Relaxed point defects in GeSi6C7 (P63)

Each is one defect in a periodic cell, named by the atoms that it adds and removes. Nearby atoms may have rearranged, and its site needn't be the most stable one. Unless it was free, the lattice is the bulk crystal's, which may come from another functional.

One interstitial Ge atom (C42Ge7Si36, charge +4), loosely relaxed in r2SCAN:
85
Lattice="8.1895 0 -5.0857 -4.0948 7.0923 -5.0857 4.0948 7.0923 5.0857" pbc="T T T"
Si 2.359 7.393 -7.679
Si 4.673 5.381 -7.626
Si 5.114 8.479 -7.524
C 2.441 7.393 -5.774
C 6.979 3.314 -5.735
C 1.829 4.39 -5.733
C 4.719 5.414 -5.738
C -0.612 6.504 -5.729
C 7.577 6.482 -5.69
C 5.252 8.459 -5.687
C 2.866 10.406 -5.735
C 5.912 11.451 -5.748
Si -2.463 6.677 -5.272
Si 0.767 7.726 -5.261
Si 7.56 1.671 -5.088
Si 5.267 3.718 -5.087
Ge 0.007 4.711 -5.069
Si 2.98 5.715 -5.098
Si 5.836 6.773 -5.061
Si 3.51 8.786 -5.066
Si 7.01 12.815 -5.1
Ge 8.161 4.72 -5.048
Si 6.421 9.793 -5.049
Ge -1.129 8.112 -4.023
C 4.71 0.605 -3.195
C 7.562 1.689 -3.189
C 2.267 2.72 -3.196
C 5.304 3.779 -3.192
C 2.943 5.748 -3.201
C -2.324 6.801 -3.184
C 5.849 6.772 -3.174
C 0.592 7.692 -3.199
C 8.802 7.698 -3.18
C 3.49 8.779 -3.179
C -1.824 9.767 -3.209
C 6.362 9.809 -3.181
C 1.247 10.886 -3.203
C 9.42 10.868 -3.187
C 7.051 12.818 -3.204
C 0.005 4.693 -3.095
C 8.193 4.715 -3.085
C 4.108 11.829 -3.086
Ge 4.092 2.362 -2.594
Si 1.775 4.414 -2.582
Si 3.496 13.523 -2.591
Si -1.169 3.339 -2.532
Si 7.001 3.377 -2.531
Si 9.942 4.438 -2.534
Si 4.697 5.428 -2.544
Si 7.593 6.426 -2.529
Si 2.398 7.412 -2.539
Si 5.25 8.447 -2.537
Ge 8.187 9.455 -2.524
Si 2.956 10.472 -2.532
Si 5.866 11.491 -2.534
Si -0.547 6.29 -2.416
Ge 0.113 9.577 -2.391
C 1.146 1.362 -0.659
C 1.794 4.468 -0.696
C 2.333 7.43 -0.652
C 2.879 10.426 -0.65
C 0.547 12.437 -0.687
C 4.686 5.411 -0.64
C 7.578 6.482 -0.647
C 10.533 7.401 -0.639
C 5.244 8.453 -0.639
C 4.084 2.343 -0.545
C 0.004 9.451 -0.489
C 8.19 9.459 -0.546
Si 2.261 2.833 -0.175
Si 5.27 3.742 0.005
Ge 8.178 4.73 0.004
Si 2.952 5.772 -0.015
Si 5.841 6.779 -0.019
Si 0.607 7.753 0.037
Si 8.78 7.763 -0.01
Si 3.499 8.772 -0.008
Si 6.424 9.784 -0.009
Si 1.188 10.803 0.036
C 2.933 5.725 1.883
C 5.845 6.776 1.898
C 3.487 8.759 1.9
Si 4.681 5.428 2.491
Si 2.342 7.407 2.543
Si 5.236 8.452 2.481

One interstitial Ge atom (C42Ge7Si36, charge +2), loosely relaxed in r2SCAN:
85
Lattice="8.1895 0 -5.0857 -4.0948 7.0923 -5.0857 4.0948 7.0923 5.0857" pbc="T T T"
Si 2.353 7.377 -7.68
Si 5.241 8.422 -7.669
Si 4.702 5.408 -7.637
C -0.644 6.425 -5.774
C 2.362 7.346 -5.783
C 5.313 8.429 -5.768
C 2.916 10.439 -5.795
C 6.981 3.306 -5.741
C 1.832 4.364 -5.741
C 4.712 5.404 -5.732
C 7.588 6.469 -5.729
C 5.93 11.453 -5.743
Si 0.54 7.684 -5.217
Si 3.589 8.726 -5.245
Si 7.589 1.653 -5.104
Si 5.273 3.714 -5.097
Ge 0.023 4.718 -5.05
Si 2.964 5.704 -5.108
Si -2.357 6.76 -5.097
Si 5.858 6.755 -5.094
Si 6.418 9.786 -5.052
Si 7.044 12.813 -5.097
Ge 1.756 9.119 -3.931
C 4.705 0.597 -3.205
C 7.59 1.66 -3.195
C 2.257 2.693 -3.209
C 5.321 3.763 -3.208
C 2.956 5.678 -3.199
C -2.332 6.758 -3.196
C 5.855 6.771 -3.195
C 0.602 7.648 -3.17
C 8.802 7.688 -3.184
C -1.867 9.808 -3.217
C 6.36 9.796 -3.181
C 1.225 10.885 -3.175
C 9.415 10.853 -3.187
C 7.053 12.8 -3.205
C 0.009 4.716 -3.081
C 8.191 4.731 -3.111
C 3.537 8.741 -3.135
C 4.133 11.837 -3.109
Ge 4.085 2.359 -2.588
Si 7.038 3.365 -2.59
Si 4.712 5.415 -2.581
Si 3.496 13.509 -2.568
Si -1.164 3.347 -2.535
Si 1.767 4.362 -2.536
Si 9.935 4.402 -2.54
Si -0.624 6.375 -2.509
Si 7.597 6.412 -2.541
Si 5.297 8.426 -2.513
Ge 8.199 9.449 -2.528
Si 5.887 11.49 -2.538
Si 2.394 7.253 -2.433
Ge -0.161 9.473 -2.405
Si 3.031 10.558 -2.418
C 1.83 4.371 -0.653
C 4.678 5.467 -0.68
C 7.578 6.481 -0.655
C 1.152 1.338 -0.648
C 4.05 2.365 -0.608
C 2.34 7.39 -0.593
C 10.531 7.392 -0.642
C 5.256 8.448 -0.631
C 2.892 10.405 -0.602
C 0.601 12.495 -0.638
C 8.193 9.45 -0.55
C -0.001 9.451 -0.49
Si 5.233 3.812 -0.152
Si 2.31 2.684 -0.023
Ge 0.004 4.714 0
Ge 8.206 4.732 -0.012
Si 2.942 5.714 0.018
Si 5.85 6.782 -0.007
Si 0.59 7.741 0.03
Si 8.788 7.756 -0.009
Si 3.51 8.745 0.019
Si 6.43 9.778 0
Si 1.174 10.823 0.028
C 2.944 5.713 1.908
C 5.847 6.756 1.891
C 3.496 8.752 1.909
Si 2.347 7.397 2.546
Si 5.242 8.432 2.534
Si 4.681 5.453 2.564

One interstitial Ge atom (C42Ge7Si36, charge +3, atomic moments summing to 0.7 μB), loosely relaxed in r2SCAN:
85
Lattice="8.1895 0 -5.0857 -4.0948 7.0923 -5.0857 4.0948 7.0923 5.0857" pbc="T T T"
Si 2.351 7.394 -7.672
Si 4.669 5.383 -7.613
Si 5.1 8.483 -7.518
C -0.601 6.462 -5.767
C 2.417 7.396 -5.768
C 6.975 3.319 -5.739
C 1.835 4.383 -5.739
C 4.71 5.412 -5.728
C 7.579 6.477 -5.686
C 5.246 8.459 -5.682
C 2.876 10.409 -5.74
C 5.918 11.462 -5.739
Si -2.43 6.697 -5.26
Si 0.722 7.736 -5.251
Si 7.565 1.671 -5.101
Si 5.266 3.721 -5.088
Si 2.969 5.72 -5.097
Si 5.833 6.771 -5.063
Si 3.496 8.781 -5.068
Si 6.421 9.797 -5.052
Si 7.021 12.821 -5.097
Ge 8.173 4.713 -5.049
Ge -1.147 8.115 -3.939
C 4.708 0.603 -3.201
C 7.554 1.69 -3.195
C 2.27 2.718 -3.202
C 5.309 3.785 -3.204
C 2.941 5.745 -3.199
C -2.348 6.773 -3.157
C 5.848 6.775 -3.176
C 0.611 7.683 -3.182
C 8.802 7.696 -3.182
C 3.488 8.776 -3.179
C -1.84 9.806 -3.185
C 6.365 9.808 -3.183
C 1.251 10.892 -3.214
C 9.417 10.869 -3.184
C 7.048 12.819 -3.199
C 0.008 4.686 -3.104
C 8.192 4.719 -3.084
C 4.109 11.819 -3.103
Ge 4.102 2.37 -2.591
Si 1.777 4.407 -2.576
Si 3.5 13.508 -2.589
Si -1.169 3.338 -2.536
Si 7.001 3.38 -2.536
Si 9.943 4.441 -2.522
Si 4.696 5.428 -2.549
Si 7.591 6.425 -2.531
Si 2.394 7.407 -2.531
Si 5.248 8.449 -2.54
Ge 8.189 9.453 -2.527
Si 2.955 10.47 -2.538
Si 5.865 11.49 -2.539
Si -0.546 6.278 -2.413
Ge 0.117 9.588 -2.392
C 1.123 1.367 -0.682
C 1.802 4.452 -0.691
C 7.578 6.482 -0.651
C 2.877 10.417 -0.655
C 0.56 12.451 -0.683
C 4.109 2.379 -0.582
C 4.69 5.419 -0.646
C 2.337 7.423 -0.645
C 10.531 7.4 -0.643
C 5.246 8.455 -0.643
C 0.007 9.455 -0.487
C 8.192 9.457 -0.549
Si 2.284 2.804 -0.161
Si 5.274 3.744 -0.014
Ge 8.184 4.728 0.001
Si 2.952 5.761 -0.014
Si 5.842 6.782 -0.019
Si 0.609 7.753 0.034
Si 8.782 7.761 -0.01
Si 3.497 8.768 -0.011
Si 6.427 9.784 -0.01
Si 1.188 10.814 0.034
Ge 4.104 11.8 -0.002
C 2.936 5.727 1.886
C 5.847 6.778 1.893
C 3.484 8.76 1.89
Si 4.687 5.432 2.497
Si 2.345 7.406 2.538
Si 5.232 8.453 2.486

One interstitial Ge atom (C42Ge7Si36, charge +1, atomic moments summing to 0.6 μB), loosely relaxed in r2SCAN:
85
Lattice="8.1895 0 -5.0857 -4.0948 7.0923 -5.0857 4.0948 7.0923 5.0857" pbc="T T T"
Si 2.38 7.384 -7.681
Si 4.714 5.417 -7.634
Si 5.252 8.434 -7.63
C -0.655 6.401 -5.804
C 7.583 6.486 -5.75
C 2.386 7.344 -5.807
C 2.913 10.438 -5.788
C 6.987 3.304 -5.741
C 1.832 4.368 -5.74
C 4.724 5.4 -5.735
C 5.25 8.45 -5.728
C 5.924 11.468 -5.746
Si 0.602 7.59 -5.254
Si 7.6 1.659 -5.1
Si 5.282 3.711 -5.093
Ge 0.013 4.703 -5.054
Si 2.979 5.702 -5.11
Si -2.346 6.778 -5.094
Si 5.844 6.777 -5.098
Si 3.466 8.758 -5.134
Si 7.044 12.822 -5.096
Si 6.383 9.793 -5.035
Ge 1.447 9.024 -3.686
C 0.756 7.228 -3.364
C 4.719 0.595 -3.204
C 7.614 1.661 -3.202
C 2.273 2.695 -3.214
C 5.349 3.737 -3.206
C 3.029 5.612 -3.206
C -2.316 6.772 -3.191
C 5.849 6.775 -3.193
C 8.797 7.702 -3.207
C 3.486 8.745 -3.154
C -1.886 9.842 -3.21
C 6.338 9.801 -3.169
C 9.419 10.861 -3.178
C 1.284 11.051 -3.194
C 7.062 12.801 -3.207
C 0 4.652 -3.081
C 8.178 4.75 -3.117
C 4.139 11.842 -3.12
Ge 4.096 2.355 -2.569
Si 7.055 3.355 -2.575
Si 4.751 5.379 -2.567
Si 7.59 6.431 -2.551
Si 3.491 13.509 -2.584
Si -1.167 3.322 -2.533
Si 1.779 4.352 -2.545
Si 9.917 4.431 -2.545
Si -0.605 6.341 -2.535
Si 2.438 7.178 -2.483
Si 5.262 8.428 -2.512
Ge 8.188 9.457 -2.537
Si 3.011 10.558 -2.461
Si 5.883 11.499 -2.536
Ge -0.179 9.775 -2.327
C 1.158 1.351 -0.652
C 1.838 4.37 -0.658
C 4.697 5.432 -0.67
C 7.579 6.492 -0.662
C 4.066 2.329 -0.581
C 2.342 7.379 -0.633
C 10.532 7.403 -0.647
C 5.25 8.448 -0.633
C 8.194 9.453 -0.556
C 2.879 10.4 -0.626
C 0.601 12.523 -0.631
C -0.019 9.493 -0.449
Si 5.284 3.763 -0.086
Si 2.327 2.682 -0.016
Ge 0.007 4.724 -0.008
Ge 8.199 4.735 -0.018
Si 2.956 5.711 0.008
Si 5.843 6.781 -0.011
Si 0.591 7.756 -0.009
Si 8.79 7.762 -0.008
Si 3.498 8.743 -0.002
Si 6.431 9.778 -0.004
Si 1.178 10.848 0.042
C 2.938 5.735 1.904
C 5.854 6.809 1.881
C 3.492 8.743 1.897
Si 2.337 7.406 2.535
Si 5.249 8.455 2.527
Si 4.686 5.523 2.569
